Relaxed structures: P63/mmc Mg(0001) on Fm-3m Co2MnGa(111)

7 cells of Mg(0001) on 4 of Co2MnGa(111), with [41-50] along [10-1]; the film is strained by −3.7% and −3.7% in the plane and +1.8% along its normal. The learned potential PET-MAD placed the film on the substrate, for up to three pairs of terminations. DFT then relaxed up to 6 Å on each side of the interface, with the rest of the substrate held and the rest of the film rigid, and the same atoms of each slab alone.

The interface (Co32Ga16Mg35Mn16), relaxed in r2SCAN+rVV10:
99
Lattice="8.0043 0 0 -4.0022 6.9319 0 0 0 38.4" pbc="T T F"
Ga 2.001 1.155 6.892
Ga 6.003 1.155 6.892
Ga 0 4.621 6.892
Ga 4.002 4.621 6.892
Co 0 2.311 7.709
Co 4.002 2.311 7.709
Co -2.001 5.777 7.709
Co 2.001 5.777 7.709
Mn 0 0 8.526
Mn 4.002 0 8.526
Mn -2.001 3.466 8.526
Mn 2.001 3.466 8.526
Co 2.001 1.155 9.343
Co 6.003 1.155 9.343
Co 0 4.621 9.343
Co 4.002 4.621 9.343
Ga 0 2.311 10.16
Ga 4.002 2.311 10.16
Ga -2.001 5.777 10.16
Ga 2.001 5.777 10.16
Co 0 0 10.977
Co 4.002 0 10.977
Co -2.001 3.466 10.977
Co 2.001 3.466 10.977
Mn 2.001 1.155 11.794
Mn 6.003 1.155 11.794
Mn 0 4.621 11.794
Mn 4.002 4.621 11.794
Co 0 2.311 12.611
Co 4.002 2.311 12.611
Co -2.001 5.777 12.611
Co 2.001 5.777 12.611
Ga 0 0 13.428
Ga 4.002 0 13.428
Ga -2.001 3.466 13.428
Ga 2.001 3.466 13.428
Co 2.008 1.154 14.245
Co 6.004 1.155 14.242
Co 0.003 4.619 14.25
Co 4.007 4.616 14.244
Mn 0.008 2.305 15.072
Mn 4.012 2.305 15.086
Mn -1.992 5.77 15.071
Mn 2.011 5.772 15.072
Co -1.989 3.459 15.892
Co 2.016 3.455 15.885
Co -3.988 6.924 15.868
Co 0.014 6.924 15.886
Ga 2.007 1.136 16.671
Ga 6.03 1.142 16.668
Ga 0.016 4.612 16.69
Ga 4.014 4.626 16.67
Co 0.024 2.274 17.564
Co -2.011 5.772 17.562
Co 2.037 5.785 17.566
Co 4.028 2.296 17.768
Mn -1.807 3.547 18.326
Mn 1.871 3.55 18.3
Mn 0.007 6.732 18.308
Mn -3.983 6.92 18.306
Co 5.663 1.341 19.122
Co 2.365 1.353 19.123
Co 4.027 4.202 19.122
Co 0.039 4.616 19.341
Mg 0.023 1.936 20.213
Mg -2.296 5.932 20.213
Mg 2.343 5.966 20.226
Mg 3.965 0.593 21.146
Mg 2.573 3.209 21.138
Mg 5.533 3.1 21.156
Mg 0.008 4.612 21.84
Mg 6.287 0.346 23.299
Mg 1.179 1.356 23.297
Mg 4.625 5.27 23.302
Mg 4.032 2.323 23.903
Mg -1.129 3.251 24.092
Mg 1.808 4.341 24.069
Mg -0.594 6.327 24.079
Mg 4.616 0.671 26.549
Mg -0.53 1.661 26.549
Mg 2.329 2.651 26.549
Mg 5.187 3.642 26.549
Mg 0.042 4.632 26.549
Mg 2.9 5.622 26.549
Mg -2.245 6.612 26.549
Mg 6.334 0.34 29.183
Mg 1.188 1.33 29.183
Mg 4.047 2.32 29.183
Mg -1.099 3.31 29.183
Mg 1.76 4.301 29.183
Mg 4.619 5.291 29.183
Mg -0.527 6.281 29.183
Mg 4.616 0.671 31.841
Mg -0.529 1.662 31.841
Mg 2.329 2.652 31.841
Mg 5.188 3.642 31.841
Mg 0.042 4.633 31.841
Mg 2.901 5.623 31.841
Mg -2.245 6.613 31.841

The strained slab of P63/mmc Mg(0001) alone (Mg35), relaxed in r2SCAN+rVV10:
35
Lattice="8.0043 0 0 -4.0022 6.9319 0 0 0 24" pbc="T T F"
Mg 4.56 0.655 6.717
Mg -0.589 1.644 6.713
Mg 2.27 2.636 6.717
Mg 5.13 3.628 6.716
Mg -0.015 4.617 6.708
Mg 2.845 5.607 6.713
Mg -2.303 6.598 6.712
Mg 6.276 0.327 9.373
Mg 1.13 1.319 9.374
Mg 3.989 2.308 9.373
Mg -1.156 3.298 9.371
Mg 1.703 4.29 9.371
Mg 4.562 5.279 9.373
Mg -0.585 6.27 9.372
Mg 4.56 0.657 12
Mg -0.586 1.647 12
Mg 2.273 2.638 12
Mg 5.132 3.628 12
Mg -0.014 4.618 12
Mg 2.845 5.609 12
Mg -2.301 6.599 12
Mg 6.278 0.326 14.634
Mg 1.133 1.316 14.634
Mg 3.991 2.307 14.634
Mg -1.154 3.297 14.634
Mg 1.704 4.287 14.634
Mg 4.563 5.277 14.634
Mg -0.583 6.268 14.634
Mg 4.56 0.658 17.292
Mg -0.585 1.648 17.292
Mg 2.273 2.639 17.292
Mg 5.132 3.629 17.292
Mg -0.013 4.619 17.292
Mg 2.845 5.609 17.292
Mg -2.3 6.6 17.292
